Relaxed surfaces of Fe5Co4 (I4/mmm)

Miller indices refer to the conventional cell with roughly a = 2.8 Å, c = 25.6 Å. A slab's termination, or an adsorbate's site, needn't be the most stable one. Unless it was free, the lattice is the bulk crystal's, which may come from another functional.

A (110) slab (24 Co and 30 Fe atoms, net moment 131 μB), relaxed in r2SCAN:
54
Lattice="4.0084 0 0 -2.0042 12.8413 0 0 0 24.161" pbc="T T F"
Fe 0 0 7.058
Fe 0 2.83 7.061
Fe 0 5.624 7.08
Fe 2.004 7.217 7.08
Fe 2.004 10.012 7.061
Co 2.004 1.422 7.164
Co 2.004 4.272 7.163
Co 0 8.57 7.163
Co 0 11.419 7.164
Fe 2.004 0 9.062
Co 0 1.418 9.082
Fe 2.004 2.836 9.066
Co 0 4.255 9.081
Fe 2.004 5.676 9.065
Fe 0 7.165 9.065
Co 2.004 8.586 9.081
Fe 0 10.005 9.066
Co 2.004 11.424 9.082
Fe 0 0 11.077
Co 2.004 1.419 11.085
Fe 0 2.839 11.08
Co 2.004 4.261 11.083
Fe 0 5.668 11.081
Fe 2.004 7.173 11.081
Co 0 8.581 11.083
Fe 2.004 10.002 11.08
Co 0 11.422 11.085
Fe 2.004 0 13.084
Co 0 1.419 13.076
Fe 2.004 2.839 13.081
Co 0 4.261 13.078
Fe 2.004 5.668 13.08
Fe 0 7.173 13.08
Co 2.004 8.581 13.078
Fe 0 10.002 13.081
Co 2.004 11.422 13.076
Fe 0 0 15.099
Co 2.004 1.418 15.079
Fe 0 2.836 15.095
Co 2.004 4.255 15.08
Fe 0 5.676 15.096
Fe 2.004 7.165 15.096
Co 0 8.586 15.08
Fe 2.004 10.005 15.095
Co 0 11.424 15.079
Co 0 1.422 16.997
Co 0 4.272 16.998
Co 2.004 8.57 16.998
Co 2.004 11.419 16.997
Fe 2.004 0 17.102
Fe 2.004 2.83 17.1
Fe 2.004 5.624 17.081
Fe 0 7.217 17.081
Fe 0 10.012 17.1

A (109) slab (24 Co and 30 Fe atoms, net moment 130.6 μB), relaxed in r2SCAN:
54
Lattice="2.8344 0 0 -1.4172 18.0991 0 0 0 24.2454" pbc="T T F"
Fe 1.417 2.111 7.101
Fe 1.417 6.119 7.092
Fe 1.417 10.13 7.086
Fe 1.417 14.106 7.084
Fe 0 16.204 7.132
Co 0 0.104 7.203
Co 0 4.115 7.191
Co 0 8.124 7.178
Co 0 12.132 7.17
Fe 1.417 0.109 9.106
Co 0 2.113 9.119
Fe 1.417 4.121 9.093
Co 0 6.127 9.109
Fe 1.417 8.132 9.083
Co 0 10.137 9.099
Fe 1.417 12.131 9.08
Fe 0 14.203 9.123
Co 1.417 16.192 9.121
Co 0 0.113 11.129
Fe 1.417 2.121 11.117
Co 0 4.128 11.12
Fe 1.417 6.135 11.107
Co 0 8.138 11.108
Fe 1.417 10.135 11.092
Fe 0 12.201 11.15
Co 1.417 14.2 11.132
Fe 0 16.206 11.128
Fe 1.417 0.121 13.129
Co 0 2.129 13.117
Fe 1.417 4.135 13.118
Co 0 6.142 13.114
Fe 1.417 8.14 13.096
Co 1.417 12.203 13.137
Fe 0 14.207 13.138
Co 1.417 16.213 13.125
Fe 0 10.206 13.153
Co 0 0.129 15.127
Fe 1.417 2.134 15.14
Co 0 4.15 15.124
Fe 1.417 6.139 15.123
Co 1.417 10.204 15.146
Co 1.417 14.215 15.137
Fe 0 8.211 15.166
Fe 0 12.21 15.162
Fe 0 16.22 15.152
Co 0 2.139 17.043
Fe 1.417 0.132 17.144
Fe 1.417 4.138 17.114
Co 1.417 8.21 17.075
Co 1.417 12.218 17.068
Co 1.417 16.227 17.054
Fe 0 6.236 17.162
Fe 0 10.211 17.16
Fe 0 14.223 17.154

A (107) slab (20 Co and 25 Fe atoms, net moment 108.9 μB), relaxed in r2SCAN:
45
Lattice="2.8344 0 0 -1.4172 16.2268 0 0 0 25.1497" pbc="T T F"
Fe 0 4.489 7.216
Co 1.417 2.543 7.443
Fe 0 0.532 7.595
Co 0 14.774 7.917
Fe 1.417 12.768 8.081
Co 0 10.796 8.433
Fe 1.417 8.796 8.594
Co 0 6.796 8.877
Fe 1.417 4.831 9.129
Fe 0 2.759 9.342
Co 1.417 0.776 9.586
Fe 1.417 15.009 9.806
Co 0 13.022 10.079
Fe 1.417 11.032 10.324
Co 0 9.037 10.585
Fe 1.417 7.049 10.809
Co 0 5.054 11.12
Fe 1.417 3.079 11.374
Fe 0 1.018 11.56
Co 0 15.265 11.809
Fe 1.417 13.271 12.061
Co 0 11.284 12.331
Fe 1.417 9.296 12.575
Co 0 7.308 12.819
Fe 1.417 5.321 13.088
Co 0 3.327 13.341
Fe 1.417 1.347 13.59
Fe 1.417 15.512 13.775
Co 0 13.537 14.03
Fe 1.417 11.542 14.341
Co 0 9.554 14.564
Fe 1.417 7.559 14.826
Co 0 5.569 15.07
Fe 1.417 3.582 15.343
Co 0 1.589 15.564
Fe 0 15.832 15.808
Fe 1.417 13.761 16.021
Co 0 11.796 16.273
Fe 1.417 9.795 16.556
Co 0 7.796 16.717
Fe 1.417 5.823 17.069
Co 0 3.817 17.233
Fe 1.417 1.833 17.554
Co 1.417 16.048 17.707
Fe 0 14.102 17.934

A (112) slab (24 Co and 30 Fe atoms, net moment 131.1 μB), relaxed in r2SCAN:
54
Lattice="4.0084 0 0 0 12.9967 0 0 0 25.7902" pbc="T T F"
Fe 0 6.864 7.178
Co 2.004 8.233 7.402
Fe 0 9.632 7.536
Co 2.004 10.984 7.836
Fe 0 12.387 7.949
Co 2.004 0.768 8.254
Fe 0 2.17 8.373
Co 2.004 3.582 8.664
Fe 0 4.933 8.837
Fe 2.004 6.42 8.934
Co 0 7.862 9.28
Fe 2.004 9.268 9.498
Co 0 10.675 9.733
Fe 2.004 12.078 9.927
Co 0 0.48 10.156
Fe 2.004 1.886 10.348
Co 0 3.272 10.589
Fe 2.004 4.674 10.781
Fe 0 6.154 11.018
Co 2.004 7.54 11.241
Fe 0 8.948 11.471
Co 2.004 10.359 11.7
Fe 0 11.766 11.911
Co 2.004 0.173 12.133
Fe 0 1.581 12.35
Co 2.004 2.98 12.567
Fe 0 4.371 12.784
Fe 2.004 5.845 13.006
Co 0 7.235 13.223
Fe 2.004 8.635 13.44
Co 0 10.042 13.657
Fe 2.004 11.446 13.879
Co 0 12.853 14.091
Fe 2.004 1.267 14.319
Co 0 2.675 14.549
Fe 2.004 4.062 14.772
Fe 0 5.541 15.009
Co 2.004 6.943 15.201
Fe 0 8.329 15.442
Co 2.004 9.735 15.634
Fe 0 11.134 15.864
Co 2.004 12.537 16.058
Fe 0 0.947 16.292
Co 2.004 2.353 16.51
Fe 0 3.795 16.857
Fe 2.004 5.282 16.953
Co 0 6.633 17.126
Fe 2.004 8.045 17.418
Co 0 9.447 17.536
Fe 2.004 10.825 17.841
Co 0 12.228 17.954
Fe 2.004 0.583 18.254
Co 0 1.982 18.388
Fe 2.004 3.352 18.612

A (105) slab (40 Co and 50 Fe atoms, net moment 219.5 μB), relaxed in r2SCAN:
90
Lattice="2.8344 0 0 0 29.3331 0 0 0 26.5481" pbc="T T F"
Fe 0 29.303 7.163
Fe 0 6.387 7.465
Fe 1.417 21.032 7.482
Co 0 12.708 7.744
Co 1.417 27.453 7.723
Co 1.417 4.487 7.988
Co 0 19.142 7.992
Fe 1.417 10.826 8.209
Fe 0 25.487 8.184
Fe 0 2.525 8.374
Fe 1.417 17.189 8.448
Co 0 8.89 8.774
Co 1.417 23.547 8.764
Co 1.417 0.591 8.989
Co 0 15.241 9.01
Fe 1.417 6.993 9.308
Fe 0 21.652 9.323
Fe 1.417 13.314 9.507
Fe 0 27.968 9.566
Fe 0 4.975 9.828
Fe 1.417 19.644 9.845
Co 0 11.369 10.132
Co 1.417 26.031 10.109
Co 1.417 3.039 10.355
Co 0 17.711 10.373
Fe 1.417 9.438 10.64
Fe 0 24.1 10.636
Fe 0 1.125 10.919
Fe 1.417 15.77 10.876
Co 0 7.51 11.247
Co 1.417 22.179 11.256
Co 0 13.849 11.478
Co 1.417 28.528 11.482
Fe 1.417 5.597 11.788
Fe 0 20.267 11.809
Fe 1.417 11.933 12.033
Fe 0 26.591 12.035
Fe 0 3.595 12.287
Fe 1.417 18.257 12.293
Co 0 10.001 12.593
Co 1.417 24.667 12.587
Co 1.417 1.677 12.84
Co 0 16.336 12.825
Fe 1.417 8.075 13.146
Fe 0 22.742 13.161
Fe 1.417 14.411 13.387
Fe 0 29.078 13.402
Co 0 6.143 13.708
Co 1.417 20.817 13.723
Co 0 12.486 13.961
Co 1.417 27.152 13.955
Fe 1.417 4.225 14.261
Fe 0 18.895 14.255
Fe 1.417 10.562 14.513
Fe 0 25.22 14.515
Fe 1.417 16.886 14.739
Fe 0 2.223 14.76
Co 0 8.625 15.066
Co 1.417 23.304 15.07
Co 1.417 0.31 15.301
Co 0 14.974 15.292
Fe 1.417 6.694 15.629
Fe 0 21.383 15.672
Fe 1.417 13.053 15.913
Fe 0 27.714 15.908
Co 0 4.781 16.193
Co 1.417 19.442 16.175
Co 0 11.122 16.439
Co 1.417 25.784 16.416
Fe 1.417 2.845 16.72
Fe 0 17.509 16.703
Fe 1.417 9.184 16.982
Fe 0 23.839 17.041
Fe 0 0.827 17.24
Fe 1.417 15.5 17.225
Co 1.417 21.912 17.538
Co 0 7.229 17.559
Co 0 13.606 17.784
Co 1.417 28.263 17.774
Fe 0 19.964 18.1
Fe 1.417 5.295 18.174
Fe 0 26.327 18.339
Fe 1.417 11.666 18.364
Co 0 3.333 18.56
Co 1.417 18.011 18.556
Co 0 9.7 18.825
Co 1.417 24.445 18.804
Fe 1.417 1.432 19.083
Fe 0 16.121 19.066
Fe 1.417 7.85 19.385
